Relaxed point defects in P2O3 (P21/m)

Each is one defect in a periodic cell, named by the atoms that it adds and removes. Nearby atoms may have rearranged, and its site needn't be the most stable one. Unless it was free, the lattice is the bulk crystal's, which may come from another functional.

One O vacancy (O35P24, charge +2), loosely relaxed in r2SCAN+rVV10:
59
Lattice="-6.2166 7.6907 0.2081 2.0221 7.6907 -6.2871 -4.1945 -7.6907 -6.079" pbc="T T T"
P -4.374 3.41 -11.512
O -2.761 3.155 -10.819
O -2.819 0.698 -10.74
P -1.866 1.907 -10.621
O -5.314 0.646 -10.176
O -5.223 3.173 -10.12
O -3.297 -1.936 -9.476
O -3.328 5.711 -9.534
P -5.823 1.912 -9.277
P -7.858 5.761 -9.123
P -4.595 9.622 -9.062
P -4.4 -1.927 -8.253
O -1.52 4.45 -8.309
P -4.446 5.727 -8.331
O -1.507 6.974 -8.329
O -7.693 4.472 -8.083
O -7.685 7.016 -8.071
O -3.833 -3.2 -7.364
O -3.815 -0.664 -7.368
O -3.877 4.464 -7.43
O -3.87 7.006 -7.441
P -2.261 -0.481 -6.853
P -2.333 4.265 -6.893
P -2.325 7.182 -6.94
P -8.567 -0.396 -6.705
P -8.488 4.283 -6.648
O -2.003 -1.947 -6.179
O -2.092 5.741 -6.217
O -0.295 9.626 -6.118
O -8.348 -1.853 -5.996
O -6.164 9.64 -5.98
O -6.146 1.921 -5.925
P 0.222 3.423 -5.512
P -0.219 8.144 -5.454
P -5.953 8.155 -5.337
P -5.938 0.451 -5.227
P -5.914 3.391 -5.233
O -4.312 8.387 -4.802
O -4.352 10.919 -4.772
O -4.395 0.641 -4.662
O -4.373 3.175 -4.666
O -0.472 0.664 -4.095
O -0.51 3.18 -4.069
P -3.922 9.649 -3.948
O -6.778 0.673 -3.827
P -3.839 1.905 -3.766
O -6.754 3.191 -3.829
O -5.228 5.797 -3.284
P -3.694 -1.991 -3.095
P -0.371 1.913 -3.039
P -3.589 5.797 -3.047
O -4.861 9.623 -2.683
O -4.974 1.917 -2.567
P -6.417 5.802 -2.148
O -3.484 4.55 -1.966
O -3.487 7.09 -2
O -5.889 4.551 -1.192
O -5.899 7.079 -1.224
P -4.371 4.377 -0.61

One O vacancy (O35P24, charge +1, atomic moments summing to 0.5 μB), loosely relaxed in r2SCAN+rVV10:
59
Lattice="-6.2166 7.6907 0.2081 2.0221 7.6907 -6.2871 -4.1945 -7.6907 -6.079" pbc="T T T"
P -4.228 3.393 -11.475
O -2.782 0.637 -10.799
O -2.748 3.193 -10.836
P -1.739 1.904 -10.614
O -5.203 0.659 -10.096
O -5.151 3.169 -10.072
O -3.297 -1.941 -9.483
O -3.342 5.722 -9.541
P -5.724 1.918 -9.252
P -7.858 5.776 -9.136
P -4.641 9.627 -9.075
P -4.395 -1.945 -8.259
O -1.517 4.484 -8.311
P -4.467 5.698 -8.347
O -1.556 6.998 -8.316
O -7.682 4.488 -8.101
O -7.694 7.022 -8.074
O -3.88 4.436 -7.454
O -3.813 -3.21 -7.375
O -3.823 -0.676 -7.374
O -3.929 6.968 -7.444
P -2.27 -0.478 -6.86
P -2.335 4.269 -6.907
P -2.382 7.2 -6.915
P -8.53 -0.402 -6.716
P -8.465 4.279 -6.661
O -2.004 -1.944 -6.187
O -2.131 5.737 -6.218
O -0.25 9.611 -6.077
O -8.351 -1.868 -6.018
O -6.204 9.639 -5.971
O -6.149 1.921 -5.929
P 0.196 3.424 -5.508
P -0.056 8.136 -5.398
P -5.984 8.158 -5.321
P -5.954 0.451 -5.229
P -5.925 3.391 -5.239
O -4.366 8.385 -4.799
O -4.396 10.916 -4.78
O -4.391 3.17 -4.655
O -4.416 0.644 -4.648
O -0.504 0.673 -4.079
O -0.533 3.185 -4.06
P -3.924 9.649 -3.948
O -6.804 0.675 -3.839
O -6.778 3.195 -3.846
P -3.869 1.904 -3.74
O -5.243 5.81 -3.3
P -3.711 -1.958 -3.088
P -3.601 5.772 -3.067
P -0.38 1.922 -3.021
O -4.888 9.63 -2.683
O -5.022 1.92 -2.564
P -6.425 5.843 -2.153
O -3.523 4.529 -1.989
O -3.472 7.06 -2.028
O -5.924 4.586 -1.211
O -5.869 7.107 -1.239
P -4.403 4.352 -0.615

One P vacancy (O36P23, charge -3), loosely relaxed in r2SCAN+rVV10:
59
Lattice="-6.2166 7.6907 0.2081 2.0221 7.6907 -6.2871 -4.1945 -7.6907 -6.079" pbc="T T T"
O -3.298 2.126 -11.941
O -2.124 -0.055 -11.569
P -3.69 3.514 -11.192
O -2.238 3.826 -10.536
O -4.24 0.461 -10.315
O -4.49 2.919 -9.871
O -3.319 -2.11 -9.468
O -3.437 5.704 -9.481
P -4.82 9.602 -9.202
P -4.58 1.499 -9.082
P -7.887 5.698 -9.086
O -1.485 7.441 -8.364
P -4.437 -2.087 -8.259
O -3.113 1.476 -8.329
O -7.854 7.144 -8.273
O -1.581 4.46 -8.247
P -4.449 5.9 -8.193
O -7.663 4.592 -7.948
O -3.993 -0.671 -7.515
O -3.87 7.204 -7.477
P -2.594 0.187 -7.384
O -3.847 -3.193 -7.265
O -3.853 4.706 -7.219
P -2.195 7.564 -7.038
P -2.274 4.548 -6.761
P -8.427 4.411 -6.424
P -9.236 -0.301 -6.318
O -1.929 6.036 -6.29
O -6.316 1.822 -6.054
O -2.03 -1.949 -5.964
O -6.295 9.711 -5.997
O -8.738 -1.79 -5.899
P 0.56 8.208 -5.742
P -6.067 3.311 -5.385
P 0.175 3.437 -5.418
P -6.114 8.181 -5.391
P -6.134 0.363 -5.332
O -4.549 3.04 -4.781
O -4.598 8.331 -4.764
O -4.614 0.543 -4.722
O -4.535 10.827 -4.621
O -0.77 0.652 -4.212
O -0.724 3.156 -4.065
O -6.939 3.141 -3.988
O -6.997 0.633 -3.943
P -4.042 1.794 -3.823
P -4.032 9.494 -3.756
P -3.872 -2.46 -3.39
O -5.339 5.685 -3.368
P -0.635 1.838 -3.08
P -3.599 5.79 -3.091
O -5.221 1.903 -2.675
O -5.221 9.498 -2.625
P -6.536 5.708 -2.313
O -3.463 7.089 -2.339
O -3.602 4.591 -1.814
O -6.147 7.039 -1.397
O -6.053 4.521 -1.248
P -4.553 4.41 -0.549

One interstitial O atom (O37P24, charge -2), loosely relaxed in r2SCAN+rVV10:
61
Lattice="-6.2166 7.6907 0.2081 2.0221 7.6907 -6.2871 -4.1945 -7.6907 -6.079" pbc="T T T"
P -4.09 3.378 -11.31
O -2.587 0.675 -10.664
O -2.595 3.174 -10.647
O -5.065 0.617 -10.075
O -5.064 3.212 -10.053
P -1.919 1.924 -9.798
O -3.273 5.839 -9.59
O -3.353 -2.026 -9.538
P -5.376 9.643 -9.46
P -7.92 5.764 -9.217
P -5.211 1.904 -8.881
P -4.429 5.941 -8.427
P -4.427 -2.129 -8.296
O -1.576 4.53 -8.282
O -1.421 7.011 -8.345
O -3.859 1.885 -8.222
O -7.664 4.478 -8.217
O -7.803 6.977 -8.116
O -3.833 7.193 -7.562
O -3.765 -3.389 -7.467
O -3.958 4.695 -7.477
O -3.91 -0.894 -7.369
P -2.292 7.366 -6.99
P -2.371 -0.571 -6.888
P -2.446 4.406 -6.889
P -8.4 4.171 -6.771
P -8.482 -0.436 -6.727
O -2.012 -2.056 -6.26
O -2.159 5.885 -6.248
O -6.421 9.632 -6.08
O -8.281 -1.904 -6.043
O -0.03 9.622 -5.988
O -5.981 1.948 -5.897
P 0.051 3.406 -5.6
P -6.121 8.151 -5.451
P 0.109 8.161 -5.253
P -5.74 0.48 -5.217
P -5.722 3.407 -5.205
O -4.565 8.368 -4.969
O -4.6 10.896 -4.922
O -4.274 0.646 -4.578
O -4.265 3.215 -4.555
O -0.666 0.618 -4.215
O -8.732 1.952 -4.155
O -0.697 3.163 -4.161
P -3.989 9.623 -4.062
O -6.677 0.669 -3.876
O -6.676 3.239 -3.872
P -3.657 1.919 -3.562
O -5.194 5.792 -3.316
P -3.657 -1.934 -3.09
P -0.539 1.869 -3.14
P -3.549 5.776 -3.089
O -5.074 9.581 -2.833
O -4.534 1.924 -2.34
P -6.357 5.783 -2.153
O -3.428 4.545 -2.017
O -3.44 7.05 -2.048
O -5.835 4.538 -1.236
O -5.826 7.053 -1.246
P -4.305 4.29 -0.653

One interstitial O atom (O37P24, charge -1, atomic moments summing to 0.6 μB), loosely relaxed in r2SCAN+rVV10:
61
Lattice="-6.2166 7.6907 0.2081 2.0221 7.6907 -6.2871 -4.1945 -7.6907 -6.079" pbc="T T T"
P -4.079 3.405 -11.476
O -2.592 0.649 -10.798
O -2.583 3.185 -10.786
O -6.778 9.61 -10.312
O -5.038 0.657 -10.177
O -5.027 3.196 -10.163
P -2.084 1.913 -9.927
O -3.296 5.765 -9.577
O -3.337 -1.966 -9.517
P -5.394 9.605 -9.389
P -7.9 5.764 -9.179
P -4.982 1.921 -9.096
O -3.385 1.911 -8.778
P -4.427 5.864 -8.39
O -1.437 6.975 -8.375
P -4.425 -2.004 -8.282
O -1.557 4.476 -8.295
O -7.691 4.498 -8.144
O -7.754 7.022 -8.122
O -3.835 7.131 -7.538
O -3.814 -3.256 -7.409
O -3.87 -0.742 -7.391
O -3.924 4.615 -7.444
P -2.288 7.334 -7.015
P -2.318 -0.493 -6.887
P -2.389 4.377 -6.871
P -8.531 -0.467 -6.7
P -8.456 4.256 -6.703
O -2.114 5.86 -6.258
O -2.02 -1.961 -6.225
O -0.01 9.626 -6.105
O -8.294 -1.941 -6.038
O -6.309 9.651 -6.011
O -6.05 1.926 -5.888
P 0.135 3.419 -5.51
P 0.103 8.147 -5.415
P -6.048 8.17 -5.361
P -5.814 0.452 -5.203
P -5.808 3.389 -5.182
O -4.509 8.384 -4.803
O -4.535 10.9 -4.752
O -4.344 0.629 -4.576
O -4.346 3.194 -4.548
O -0.661 0.64 -4.165
O -0.687 3.185 -4.111
P -3.99 9.628 -3.855
O -6.742 0.638 -3.849
O -6.745 3.201 -3.836
P -3.707 1.903 -3.569
O -5.258 5.786 -3.299
P -3.67 -1.98 -3.105
P -0.598 1.89 -3.086
P -3.612 5.798 -3.092
O -5.133 9.596 -2.691
O -4.562 1.893 -2.332
P -6.4 5.743 -2.118
O -3.45 4.548 -2.045
O -3.501 7.062 -2.034
O -5.849 4.485 -1.223
O -5.884 7.006 -1.194
P -4.311 4.271 -0.679

One interstitial P atom (O36P25, charge +3), loosely relaxed in r2SCAN+rVV10:
61
Lattice="-6.2166 7.6907 0.2081 2.0221 7.6907 -6.2871 -4.1945 -7.6907 -6.079" pbc="T T T"
P -3.985 3.342 -11.52
O -2.484 0.591 -10.962
O -2.448 3.115 -10.97
O -4.874 0.613 -10.13
O -4.832 3.141 -10.131
P -1.922 1.849 -10.05
O -3.361 5.758 -9.659
O -3.517 -1.856 -9.473
P -8.024 5.725 -9.216
P -4.719 1.881 -9.076
P -4.711 9.556 -9.031
O -3.073 1.854 -8.872
P -4.522 5.737 -8.505
O -1.61 4.473 -8.393
O -1.605 7 -8.357
O -7.931 4.387 -8.265
P -4.437 -1.869 -8.186
O -7.767 6.904 -8.079
O -4.007 4.476 -7.56
O -4 6.987 -7.552
O -4.04 -3.225 -7.451
O -3.854 -0.717 -7.24
P -2.455 4.242 -7.01
P -2.445 7.187 -6.954
P -2.222 -0.679 -6.821
P -8.322 -0.304 -6.779
P -8.66 4.084 -6.829
O -2.068 -2.195 -6.256
O -2.234 5.701 -6.289
O -6.509 9.409 -6.057
O -0.045 9.573 -6.141
O -8.083 -1.739 -6.046
O -6.075 2.32 -5.884
P -0.029 3.283 -5.661
P 0.166 8.099 -5.462
P -5.916 0.696 -5.34
P -6.233 8.1 -5.204
P -5.232 5.822 -4.963
P -5.809 3.521 -4.904
O -4.689 10.805 -4.945
O -4.68 8.311 -4.788
O -4.412 0.807 -4.692
O -4.332 3.286 -4.367
O -0.808 3.133 -4.22
O -0.811 0.614 -4.05
O -6.827 0.803 -3.994
P -4.061 9.646 -3.968
O -6.782 3.297 -3.681
P -3.873 1.861 -3.554
O -5.556 5.875 -3.434
P -3.739 -1.944 -3.14
P -0.604 1.978 -3.055
P -2.625 5.834 -2.844
O -5.174 9.664 -2.752
O -5.099 1.837 -2.481
O -3.214 7.121 -2.098
O -3.147 4.601 -1.964
P -6.409 5.864 -1.921
O -5.591 4.635 -1.276
O -5.638 7.15 -1.316
P -4.096 4.447 -0.573

One interstitial P atom (O36P25, charge +2, atomic moments summing to 0.5 μB), loosely relaxed in r2SCAN+rVV10:
61
Lattice="-6.2166 7.6907 0.2081 2.0221 7.6907 -6.2871 -4.1945 -7.6907 -6.079" pbc="T T T"
P -4.034 3.373 -11.524
O -2.541 0.604 -11.03
O -2.501 3.123 -10.965
O -4.933 0.606 -10.216
P -1.99 1.834 -10.077
O -4.892 3.144 -10.148
O -3.339 5.619 -9.616
O -3.481 -1.939 -9.477
P -1.698 5.589 -9.341
P -4.803 1.852 -9.132
P -7.99 5.789 -9.12
P -4.666 9.377 -8.95
O -3.156 1.822 -8.91
P -4.533 5.672 -8.493
O -1.598 6.889 -8.329
P -4.465 -1.896 -8.238
O -1.634 4.377 -8.234
O -7.888 7.102 -8.136
O -7.851 4.599 -7.986
O -4.01 6.956 -7.603
O -4.066 -0.576 -7.464
O -4.049 4.429 -7.509
O -4.001 -3.106 -7.315
P -8.32 -0.352 -6.969
P -2.484 7.174 -6.96
P -2.45 -0.275 -6.94
P -2.523 4.232 -6.864
P -8.619 4.457 -6.549
O -2.26 -1.707 -6.171
O -0.246 2.198 -6.192
O -2.332 5.728 -6.223
O -0.097 9.623 -6.183
O -8.139 -1.753 -6.148
O -5.963 2.135 -5.803
P 0.115 8.131 -5.543
P 0.025 3.617 -5.407
P -6.183 8.4 -5.412
P -5.894 0.503 -5.262
P -5.607 5.445 -5.223
O -4.605 8.541 -4.981
P -5.656 3.292 -4.793
O -4.609 11.067 -4.789
O -4.394 0.546 -4.593
O -0.685 0.783 -4.154
O -4.204 3.016 -4.245
O -0.699 3.288 -3.954
P -3.971 9.743 -4.037
O -6.82 0.634 -3.926
O -6.669 3.106 -3.6
O -5.572 5.781 -3.643
P -3.809 1.581 -3.445
P -0.443 1.949 -3.001
P -2.587 5.68 -2.93
O -5.007 9.652 -2.76
O -5.061 1.615 -2.391
P -6.381 5.794 -2.165
O -3.155 7.01 -2.218
O -3.093 4.497 -1.963
O -5.606 7.089 -1.554
O -5.57 4.585 -1.432
P -4.131 4.421 -0.644

O in place of one P atom (O37P23, charge +1), loosely relaxed in r2SCAN+rVV10:
60
Lattice="-6.2166 7.6907 0.2081 2.0221 7.6907 -6.2871 -4.1945 -7.6907 -6.079" pbc="T T T"
P -4.701 3.317 -11.552
O -3.539 2.023 -10.78
O -5.621 3.202 -10.255
O -3.23 -1.97 -9.533
O -3.751 1.99 -9.318
O -3.178 5.945 -9.309
P -5.401 1.92 -9.177
P -7.809 5.754 -9.158
P -4.341 -1.974 -8.33
O -1.472 4.377 -8.316
O -1.128 6.88 -8.21
O -7.612 4.495 -8.092
O -7.672 7.019 -8.115
P -4.201 6.006 -8.041
O -3.76 -3.227 -7.455
O -3.816 -0.689 -7.443
O -3.742 4.655 -7.237
O -3.462 12.145 -7.204
O -3.363 7.17 -7.109
P -2.266 -0.466 -6.915
P -2.206 4.168 -6.871
P -1.813 7.013 -6.79
P -8.43 -0.27 -6.738
P -8.446 4.287 -6.678
O -0.791 9.683 -6.402
O -2.018 -1.925 -6.212
O -1.714 5.59 -6.118
O -8.065 -1.68 -5.922
O -6.063 2.021 -5.89
O -6.146 9.469 -5.908
O 0.645 7.381 -5.821
O -5.747 -3.302 -5.496
P 0.254 3.26 -5.456
P -0.424 8.343 -5.538
P -5.868 0.525 -5.252
P -5.818 3.468 -5.164
P -5.955 8.018 -5.185
O -4.313 0.668 -4.706
O -4.259 3.204 -4.64
O -4.446 10.774 -4.608
O -4.435 8.261 -4.545
O -1.332 8.353 -4.224
O -0.637 3.085 -4.085
O -0.626 0.552 -4.027
O -6.674 0.709 -3.825
P -3.732 1.903 -3.789
O -6.624 3.224 -3.746
P -3.99 9.544 -3.643
O -5.079 5.618 -3.148
P -3.583 -2.027 -3.042
P -0.581 1.845 -2.997
P -3.44 5.822 -3.025
P -6.485 1.929 -2.741
O -4.834 1.893 -2.573
O -5.144 9.556 -2.51
O -3.366 7.135 -2.034
O -3.186 4.627 -1.862
P -6.195 5.628 -1.947
O -5.722 6.98 -1.185
P -3.958 4.574 -0.479

O in place of one P atom (O37P23, charge -1), loosely relaxed in r2SCAN+rVV10:
60
Lattice="-6.2166 7.6907 0.2081 2.0221 7.6907 -6.2871 -4.1945 -7.6907 -6.079" pbc="T T T"
P -4.064 3.308 -11.64
O -2.413 0.677 -10.963
O -4.913 3.118 -10.261
O -4.779 0.618 -10.143
P -1.931 1.991 -10.094
O -3.239 -1.835 -9.533
O -3.405 5.469 -9.365
P -1.831 5.704 -9.27
P -4.723 1.947 -9.1
P -7.788 5.847 -9.105
P -4.733 9.633 -9.126
O -3.071 2.017 -8.925
P -4.409 -1.832 -8.389
O -1.274 4.5 -8.276
P -4.718 5.453 -8.229
O -1.781 6.967 -8.217
O -7.73 4.576 -8.053
O -7.705 7.107 -8.04
O -4.693 4.087 -7.616
O -3.89 -3.093 -7.459
O -3.874 -0.581 -7.454
O -3.966 6.508 -7.06
O -2.088 4.352 -7.031
P -2.344 -0.375 -6.864
P -8.539 -0.451 -6.693
P -8.573 4.368 -6.664
P -2.464 6.912 -6.723
O -2.134 -1.851 -6.178
O -1.784 5.501 -6.17
O -0.039 9.501 -6.207
O -8.314 -1.944 -6.055
O -6.259 1.982 -5.992
O -6.183 9.7 -5.943
P 0.33 3.486 -5.487
P 0.242 8.067 -5.443
P -6.045 0.509 -5.31
P -6.031 3.457 -5.296
P -6.027 8.231 -5.237
O -4.539 -4.512 -4.79
O -4.508 0.698 -4.731
O -4.493 3.22 -4.722
O -4.368 10.896 -4.669
O -4.491 8.386 -4.643
O -0.656 0.792 -4.053
O -0.558 3.313 -4.099
O -6.883 0.697 -3.915
O -6.874 3.205 -3.873
P -3.962 1.958 -3.816
P -3.902 9.627 -3.737
O -5.308 5.853 -3.309
P -3.661 5.84 -3.13
P -0.494 2.069 -3.023
O -5.103 1.946 -2.635
O -5.068 9.694 -2.575
O -3.53 4.55 -2.106
P -6.457 5.83 -2.127
O -3.522 7.065 -2.029
O -5.901 4.543 -1.258
O -5.886 7.057 -1.18
P -4.359 4.297 -0.707

O in place of one P atom (O37P23, charge -3), loosely relaxed in r2SCAN+rVV10:
60
Lattice="-6.2166 7.6907 0.2081 2.0221 7.6907 -6.2871 -4.1945 -7.6907 -6.079" pbc="T T T"
O -3.357 1.966 -12.072
O -2.17 -0.196 -11.539
O -3.878 0.68 -9.986
O -3.895 3.153 -9.895
O -7.198 9.586 -9.873
O -3.309 -2.109 -9.616
O -3.328 5.931 -9.429
P -5.631 9.568 -9.308
P -3.495 1.901 -8.985
P -7.892 5.382 -9.013
O -1.918 1.863 -8.797
P -4.54 -2.015 -8.561
O -1.503 7.216 -8.255
O -1.549 4.712 -8.165
P -4.446 5.964 -8.247
O -7.981 4.202 -7.98
O -7.796 6.706 -7.992
O -4.219 -3.314 -7.619
O -3.997 -0.825 -7.554
O -3.904 7.258 -7.406
O -3.896 4.751 -7.28
P -2.493 -0.712 -6.886
P -2.357 7.544 -6.893
P -2.885 -3.642 -6.674
P -2.348 4.589 -6.735
P -9.309 -0.313 -6.313
O -2.438 -2.151 -6.135
O -2.101 6.081 -6.131
O -6.359 1.867 -5.977
O -6.383 9.613 -6.009
O -8.763 -1.793 -5.94
P 0.111 3.359 -5.472
P 0.548 8.135 -5.524
P -6.182 8.118 -5.362
P -6.162 3.339 -5.265
P -5.63 -4.146 -5.235
O -4.193 -3.598 -5.161
P -6.122 0.41 -5.248
O -4.676 8.285 -4.745
O -4.664 0.629 -4.601
O -4.692 3.18 -4.643
O -4.62 10.765 -4.65
O -0.867 0.607 -4.212
O -0.809 3.135 -4.13
O -7.13 0.613 -3.941
O -7.135 3.13 -3.945
P -4.023 1.949 -3.661
P -4.134 9.46 -3.711
O -5.483 5.742 -3.381
P -0.779 1.836 -3.114
P -3.735 5.866 -3.134
P -3.69 -1.758 -2.99
O -5.358 9.48 -2.634
O -4.869 1.95 -2.415
O -3.601 7.163 -2.368
P -6.629 5.711 -2.279
O -3.662 4.674 -1.895
O -6.275 7.039 -1.366
O -6.11 4.529 -1.267
P -4.588 4.41 -0.617

O in place of one P atom (O37P23, charge -2, atomic moments summing to 0.6 μB), loosely relaxed in r2SCAN+rVV10:
60
Lattice="-6.2166 7.6907 0.2081 2.0221 7.6907 -6.2871 -4.1945 -7.6907 -6.079" pbc="T T T"
P -4.121 3.211 -11.767
O -2.491 0.575 -11.126
P -1.938 1.902 -10.286
O -4.888 3.07 -10.339
O -4.822 0.558 -10.198
O -3.236 -1.824 -9.453
O -3.315 5.522 -9.507
P -4.698 1.891 -9.186
P -1.76 5.47 -9.248
O -3.037 1.926 -9.085
O -1.128 4.145 -9.06
P -7.802 5.854 -9.068
P -4.772 9.546 -9.119
P -4.386 -1.783 -8.298
P -4.635 5.366 -8.3
O -1.534 6.452 -7.981
O -7.688 7.167 -8.039
O -7.687 4.662 -7.926
O -4.409 4.032 -7.664
O -3.852 -0.494 -7.421
O -3.848 -2.996 -7.322
O -3.912 6.481 -7.21
P -2.303 -0.242 -6.87
P -8.641 -0.49 -6.643
P -2.448 6.748 -6.644
P -8.529 4.506 -6.543
O -0.17 9.399 -6.299
O -0.155 2.381 -6.219
O -2.086 -1.689 -6.099
O -1.848 4.084 -6.137
O -8.475 -1.989 -6.003
O -6.209 1.9 -5.965
O -2.053 5.534 -5.661
P -0.269 3.889 -5.596
P 0.152 7.978 -5.527
P -6.007 8.593 -5.393
P -6.025 0.421 -5.284
P -5.967 3.36 -5.249
O -4.582 -4.627 -4.995
O -4.486 8.749 -4.915
O -4.5 0.597 -4.67
O -4.462 3.108 -4.624
O -3.942 11.22 -4.536
O -0.592 1 -4.165
O -0.626 3.511 -4.009
O -6.895 0.611 -3.91
O -6.844 3.124 -3.867
P -3.74 9.893 -3.843
P -3.968 1.836 -3.717
O -5.345 5.871 -3.315
P -3.705 5.824 -3.058
P -0.388 2.206 -3.043
O -5.004 9.852 -2.655
O -5.147 1.809 -2.569
P -6.522 5.85 -2.166
O -3.643 4.525 -2.055
O -3.581 7.03 -1.942
O -6.032 4.544 -1.293
O -5.966 7.057 -1.188
P -4.526 4.257 -0.67

O in place of one P atom (O37P23, charge -4, atomic moments summing to 0.7 μB), loosely relaxed in r2SCAN+rVV10:
60
Lattice="-6.2166 7.6907 0.2081 2.0221 7.6907 -6.2871 -4.1945 -7.6907 -6.079" pbc="T T T"
O -3.856 1.934 -12.152
O -2.03 0.265 -11.567
P -3.871 3.468 -11.533
O -3.882 0.657 -9.974
O -4.237 3.234 -10.018
O -3.3 -2.221 -9.569
O -3.289 5.987 -9.526
P -5.274 9.657 -9.393
P -7.77 5.333 -9.093
O -6.687 9.621 -9.008
P -4.381 1.908 -8.855
P -4.503 -2.119 -8.535
O -7.629 4.024 -8.368
P -4.444 5.993 -8.363
O -1.599 4.625 -8.303
O -1.464 7.138 -8.229
O -3.208 2.082 -7.947
O -7.753 6.511 -7.828
O -4.247 -3.457 -7.579
O -3.971 -0.972 -7.479
O -3.965 4.727 -7.451
O -3.862 7.219 -7.435
O -4.039 12.392 -7.418
P -2.437 4.382 -6.914
P -2.477 -0.921 -6.783
P -2.318 7.365 -6.839
P -3.175 -3.866 -6.39
P -9.236 -0.069 -6.3
O -2.145 5.872 -6.202
O -6.21 1.992 -6.072
O -6.4 9.445 -6.09
O -2.527 -2.409 -6.045
O -8.717 -1.557 -5.865
P 0.075 3.24 -5.659
P -5.957 0.525 -5.392
P -6.004 3.465 -5.38
P -6.143 8 -5.357
P 0.518 8.111 -5.439
O -4.249 -3.954 -5.145
O -4.628 10.729 -4.881
O -4.63 8.251 -4.802
O -4.505 0.739 -4.727
O -4.543 3.274 -4.734
O -0.784 3.09 -4.268
O -0.799 0.57 -4.192
O -6.958 0.703 -4.068
O -7.007 3.243 -4.064
P -4.058 9.519 -3.867
P -3.924 2.03 -3.746
O -5.425 5.812 -3.282
P -0.678 1.861 -3.172
P -3.649 5.909 -3.064
P -3.665 -1.781 -3.028
O -5.26 9.553 -2.759
O -4.85 2.021 -2.549
O -3.466 7.242 -2.397
P -6.576 5.846 -2.19
O -3.625 4.791 -1.746
O -6.213 7.204 -1.325
P -4.544 4.618 -0.451

P in place of one O atom (O35P25, charge +1), loosely relaxed in r2SCAN+rVV10:
60
Lattice="-6.2166 7.6907 0.2081 2.0221 7.6907 -6.2871 -4.1945 -7.6907 -6.079" pbc="T T T"
O -4.461 1.991 -11.715
P -4.207 3.451 -11.042
O -2.631 0.737 -10.565
O -2.662 3.236 -10.514
P -2.034 1.978 -9.678
O -4.977 0.685 -9.616
O -5.005 3.185 -9.554
O -3.366 -1.908 -9.496
O -3.299 5.853 -9.494
P -7.921 5.81 -9.19
P -4.749 1.914 -8.645
O -3.183 1.936 -8.396
P -4.443 -1.98 -8.255
P -4.424 5.914 -8.294
O -1.479 7.142 -8.33
O -7.727 4.522 -8.179
O -1.496 4.626 -8.219
O -7.743 7.034 -8.094
O -3.857 7.21 -7.465
O -3.832 -3.25 -7.405
O -3.853 4.685 -7.351
O -3.841 -0.733 -7.347
P -6.217 1.83 -7.08
P -2.311 7.429 -6.935
P -8.692 -0.58 -6.795
P -2.264 -0.506 -6.843
P -2.294 4.495 -6.787
P -8.477 4.254 -6.743
O -2.007 -1.994 -6.22
O -2.074 5.993 -6.181
O -8.489 -2.046 -6.096
O -6.31 9.684 -6.016
P -5.7 0.109 -5.564
P -5.76 3.589 -5.593
P 0.134 3.443 -5.483
P -6.054 8.195 -5.369
O -4.305 3.143 -4.971
P 0.03 8.197 -5.03
O -4.265 0.602 -4.939
O -4.507 8.394 -4.824
O -4.531 10.921 -4.747
O -6.723 0.625 -4.385
O -6.744 3.1 -4.37
O -0.647 0.657 -4.154
O -0.672 3.181 -4.074
P -3.824 1.893 -4.009
P -3.96 9.633 -3.891
O -5.313 5.648 -3.407
P -6.675 1.858 -3.294
P -0.511 1.887 -3.061
P -3.673 5.641 -3.132
P -3.661 -1.853 -3.042
O -5.068 1.878 -2.944
O -5.078 9.587 -2.684
P -6.51 5.659 -2.277
O -3.594 4.378 -2.073
O -3.595 6.903 -2.078
O -6.016 4.39 -1.346
O -6.011 6.918 -1.336
P -4.506 4.173 -0.715

P in place of one O atom (O35P25, charge -1), loosely relaxed in r2SCAN+rVV10:
60
Lattice="-6.2166 7.6907 0.2081 2.0221 7.6907 -6.2871 -4.1945 -7.6907 -6.079" pbc="T T T"
P -3.993 3.435 -11.472
P -1.981 0.294 -11.158
O -2.469 3.282 -10.895
O -4.839 0.653 -10.177
O -4.839 3.174 -10.083
P -1.812 2.051 -9.95
O -3.342 -2.02 -9.476
O -3.336 5.818 -9.493
P -4.683 1.867 -9.087
P -7.896 5.729 -9.126
P -4.745 9.632 -9.108
O -3.064 1.917 -8.83
P -4.462 -2.001 -8.292
P -4.467 5.831 -8.298
O -1.545 7.114 -8.288
O -1.538 4.602 -8.231
O -7.774 4.441 -8.007
O -7.75 6.952 -8.012
O -3.921 -3.249 -7.364
O -3.914 -0.725 -7.401
O -3.902 4.583 -7.377
O -3.913 7.097 -7.422
P -2.342 7.354 -6.863
P -2.37 -0.519 -6.842
P -8.533 -0.376 -6.85
P -2.358 4.403 -6.823
P -8.579 4.238 -6.619
O -2.128 5.882 -6.164
O -0.045 9.708 -6.15
O -2.15 -1.976 -6.129
O -8.352 -1.831 -6.089
O -6.279 1.922 -5.969
O -6.297 9.645 -5.965
P 0.133 8.153 -5.573
P 0.147 3.413 -5.456
P -6.085 0.448 -5.284
P -6.039 3.391 -5.288
P -6.05 8.163 -5.306
O -4.539 0.638 -4.709
O -4.497 3.152 -4.73
O -4.51 8.37 -4.743
O -4.527 10.886 -4.703
O -0.663 0.649 -4.107
O -0.684 3.167 -4.058
O -6.926 0.684 -3.885
O -6.867 3.199 -3.881
P -3.97 1.893 -3.811
P -3.962 9.619 -3.813
O -5.276 5.662 -3.384
P -3.624 5.653 -3.147
P -3.711 -1.858 -3.03
P -0.536 1.889 -3.022
O -5.113 1.916 -2.633
O -5.106 9.594 -2.631
P -6.43 5.772 -2.216
O -3.49 6.956 -2.19
O -3.547 4.452 -2.009
O -5.867 7.069 -1.407
O -5.933 4.562 -1.211
P -4.398 4.36 -0.604
